Relaxed surfaces of GeGa2Te2 (P-3m1)

Miller indices refer to the conventional cell with roughly a = 4.1 Å, c = 20.1 Å. A slab's termination, or an adsorbate's site, needn't be the most stable one. Unless it was free, the lattice is the bulk crystal's, which may come from another functional.

A (0001) slab (4 Ga, 2 Ge and 4 Te atoms), relaxed in r2SCAN+rVV10 with the first 4 atoms held:
10
Lattice="4.0621 0 0 -2.031 3.5179 0 0 0 30.8642" pbc="T T F"
Te 2.031 1.173 12.064
Te 0 0 15.577
Ga 2.031 1.173 16.832
Ge 2.031 1.173 19.259
Te 0 2.345 7.131
Ga 0 0 8.388
Ga 0 0 10.804
Ge 0 2.345 20.053
Ga 0 2.345 22.48
Te 0 0 23.733

A (10-12) slab (16 Ga, 8 Ge and 16 Te atoms), relaxed in r2SCAN+rVV10 with the first 14 atoms held:
40
Lattice="4.0621 0 0 0 21.3118 0 0 0 26.9149" pbc="T T F"
Ga 2.031 7.193 11.398
Te 0 11.049 11.505
Te 0 5.617 12.09
Ga 2.031 9.473 12.196
Ge 2.031 18.976 13.035
Te 0 1.527 13.144
Ga 0 15.55 13.079
Te 2.031 13.978 13.771
Ga 2.031 21.267 13.836
Ge 0 17.84 13.88
Ga 0 6.032 14.719
Te 2.031 9.888 14.825
Te 2.031 4.456 15.41
Ga 0 8.312 15.516
Te 2.031 17.447 7.164
Ge 0 19.377 7.219
Te 2.031 12.407 7.878
Ga 2.031 21.171 7.951
Ga 0 8.708 8.56
Te 2.031 6.98 8.702
Ga 0 11.134 8.762
Te 2.031 2.361 9.423
Ga 2.031 16.72 9.72
Ge 0 19.989 9.764
Te 0 15.146 10.377
Ga 0 1.036 10.498
Ge 2.031 18.923 10.662
Ge 0 17.893 16.253
Ga 2.031 14.469 16.417
Te 2.031 0.359 16.538
Ge 2.031 16.828 17.151
Ga 0 20.097 17.195
Te 0 13.143 17.492
Ga 2.031 4.371 18.153
Te 0 8.525 18.213
Ga 2.031 6.797 18.354
Te 0 3.098 19.037
Ga 0 15.645 18.964
Ge 2.031 17.44 19.696
Te 0 19.37 19.751

A (10-18) slab (24 Ga, 12 Ge and 24 Te atoms), relaxed in r2SCAN+rVV10 with the first 33 atoms held:
60
Lattice="4.0621 0 0 0 34.5936 0 0 0 29.1319" pbc="T T F"
Te 2.031 12.188 11.274
Ga 2.031 3.69 11.483
Ge 2.031 18.145 11.542
Ge 0 19.561 11.506
Ga 0 13.873 11.614
Ga 0 34.017 11.564
Te 0 5.376 11.826
Te 0 25.518 11.773
Te 0 9.327 13.32
Te 0 29.468 13.267
Ga 0 0.828 13.529
Ga 0 20.972 13.48
Ge 0 15.284 13.588
Ge 2.031 16.699 13.551
Ga 2.031 31.155 13.61
Ga 2.031 11.011 13.659
Te 2.031 22.656 13.819
Te 2.031 2.514 13.872
Te 2.031 26.607 15.313
Te 2.031 6.465 15.366
Ga 2.031 18.11 15.525
Ge 2.031 12.422 15.633
Ge 0 13.837 15.597
Ga 2.031 32.559 15.575
Ga 0 8.149 15.705
Ga 0 28.293 15.656
Te 0 19.794 15.865
Te 0 34.246 15.917
Te 0 3.603 17.411
Te 0 23.745 17.359
Ge 2.031 10.975 17.643
Ga 0 15.248 17.571
Ga 0 29.697 17.62
Te 2.031 3.622 7.194
Te 2.031 18.213 7.348
Ga 0 5.106 8.06
Ga 0 19.647 8.276
Te 0 0.577 9.138
Te 0 15.04 9.189
Ge 2.031 22.76 9.285
Ga 2.031 2.234 9.551
Ga 0 6.964 9.622
Te 2.031 8.514 9.597
Ga 2.031 16.69 9.609
Ge 0 21.455 9.852
Te 2.031 32.334 11.218
Ga 2.031 23.983 11.506
Ga 2.031 25.243 17.572
Ga 2.031 5.136 17.692
Ge 0 9.577 17.699
Te 2.031 16.923 17.919
Te 2.031 31.385 17.992
Ga 2.031 27.033 19.193
Ge 0 7.659 19.332
Ga 2.031 12.426 19.579
Ge 2.031 6.36 19.908
Te 0 14.075 19.996
Te 0 28.485 20.083
Ga 0 9.469 20.903
Te 2.031 10.9 21.835

A (01-14) slab (16 Ga, 8 Ge and 16 Te atoms), relaxed in r2SCAN+rVV10 with the first 20 atoms held:
40
Lattice="4.0621 0 0 0 24.5499 0 0 0 24.7753" pbc="T T F"
Te 2.031 1.326 10.05
Te 0 11.608 10.013
Ga 0 7.253 10.197
Ga 2.031 17.532 10.162
Ge 2.031 21.514 10.238
Ga 0 0.969 11.73
Ga 2.031 11.248 11.695
Ge 0 21.536 11.654
Te 0 17.175 11.843
Te 2.031 6.893 11.88
Te 0 3.342 12.932
Te 2.031 13.624 12.895
Ga 0 19.548 13.045
Ga 2.031 9.269 13.08
Ge 0 23.531 13.121
Ge 2.031 23.553 14.537
Ga 2.031 2.986 14.613
Ga 0 13.265 14.578
Te 2.031 19.191 14.725
Te 0 8.909 14.763
Ga 2.031 6.333 7.201
Te 2.031 9.131 7.152
Te 0 23.331 7.162
Ge 0 19.572 7.335
Ga 0 17.106 7.618
Te 2.031 15.481 8.389
Te 0 5.165 8.565
Ge 2.031 19.571 8.798
Ga 2.031 23.496 8.754
Ga 0 9.233 8.853
Ga 0 11.284 15.922
Ge 2.031 0.946 15.977
Ga 2.031 21.571 16.021
Te 0 15.352 16.21
Te 2.031 5.037 16.386
Ga 0 3.411 17.157
Ge 0 0.945 17.44
Te 2.031 11.386 17.623
Ga 2.031 14.185 17.574
Te 0 21.736 17.614
